Relaxed structures from a DFT study of the aqueous cleavage of the Si-O bond of Si(OH)3-OH by H2SO4; 3 further explicit waters, its parts already together

They can include metastable forms and fragments. Learned potentials proposed many of the starting structures.

The reactants' complex (12 H, 11 O, 1 S and 1 Si atoms, singlet), relaxed in B3LYP-D4 in a continuum of water:
25
pbc="F F F"
O 2.119 -0.251 -0.993
Si 1.222 1.054 -1.386
O 1.363 2.282 -0.319
O 1.673 1.569 -2.866
O -0.378 0.668 -1.46
O -1.948 1.826 0.29
S -1.589 1.309 1.745
O -0.121 1.346 1.848
O -2.273 2.223 2.629
O -2.095 -0.072 1.839
O -0.761 -2.1 0.936
O -0.989 -1.969 -1.662
O 1.445 -0.953 1.584
H 2.021 -0.588 -0.073
H 0.93 2.133 0.549
H 2.598 1.804 -3.031
H -0.627 -0.276 -1.626
H 0.186 -1.802 1.178
H 1.011 -0.13 1.904
H -1.344 -1.337 1.272
H -1.394 1.358 -0.416
H -0.359 -2.509 -2.169
H -1.869 -2.208 -1.997
H -0.84 -2.109 -0.075
H 2.019 -1.269 2.3

The products' complex (12 H, 11 O, 1 S and 1 Si atoms, singlet), relaxed in B3LYP-D4 in a continuum of water:
25
pbc="F F F"
O -1.3 -2.493 1.312
Si -0.282 -1.428 0.623
O 1.145 -2.106 0.283
O -0.112 -0.182 1.648
O -2.293 1.155 2.278
O -2.941 0.296 -0.3
S -1.905 0.219 -1.323
O -1.09 1.439 -1.385
O -0.888 -0.925 -0.855
O -2.375 -0.23 -2.615
O 2.464 -0.888 -1.786
O 1.517 1.506 -1.285
O 1.879 1.631 1.205
H -1.566 -3.291 0.832
H 1.685 -1.723 -0.451
H -2.859 0.731 2.942
H -2.722 0.969 1.415
H -0.921 0.309 1.986
H 2.212 -1.255 -2.65
H 0.513 1.465 -1.389
H 3.435 -0.921 -1.765
H 1.698 1.618 -0.259
H 1.89 0.603 -1.545
H 1.168 1.007 1.495
H 1.647 2.492 1.587

An intermediate (12 H, 11 O, 1 S and 1 Si atoms, singlet), relaxed in B3LYP-D4 in a continuum of water:
25
pbc="F F F"
O -0.625 -1.127 -2.888
Si -0.24 -0.463 -1.429
O -1.533 -1.704 -0.729
O 0.842 -1.213 -0.392
O -1.152 0.748 -0.769
O 0.986 0.612 -2.176
S 2.015 1.533 -1.435
O 1.214 2.395 -0.54
O 2.887 0.631 -0.67
O 2.705 2.278 -2.471
O 0.297 -0.737 2.118
O 0.789 1.73 2.078
O -2.276 -1.213 1.801
H -0.149 -0.756 -3.646
H -2.307 -1.864 -1.294
H 1.744 -0.826 -0.434
H -0.686 1.602 -0.726
H -1.87 -1.541 0.198
H 0.986 1.981 1.14
H -0.699 -0.871 2.157
H 0.552 -1.028 1.181
H 1.586 1.953 2.583
H 0.496 0.296 2.144
H -2.889 -0.466 1.899
H -2.672 -1.948 2.299

An intermediate (12 H, 11 O, 1 S and 1 Si atoms, singlet), relaxed in B3LYP-D4 in a continuum of water:
25
pbc="F F F"
O 0.504 -1.235 -0.959
Si -1.049 -1.005 -0.453
O -1.329 0.255 0.625
O -2.246 -2.119 -0.666
O -0.534 -2.07 1.049
O 0.449 0.742 -2.941
S -0.89 1.183 -2.529
O -1.741 1.586 -3.633
O -1.584 -0.066 -1.885
O -0.816 2.199 -1.458
O 1.785 -1.333 2.173
O 0.732 1.077 1.958
O 1.484 2.479 0.007
H 0.748 -0.702 -1.742
H -1.549 1.092 0.174
H 0.33 -1.842 1.499
H -1.201 -2.221 1.739
H -2.85 -1.932 -1.4
H 1.985 -1.669 3.063
H 1.148 1.649 1.184
H 2.559 -1.553 1.628
H -0.14 0.743 1.554
H 1.281 0.246 2.089
H 0.696 2.396 -0.588
H 2.227 2.102 -0.491
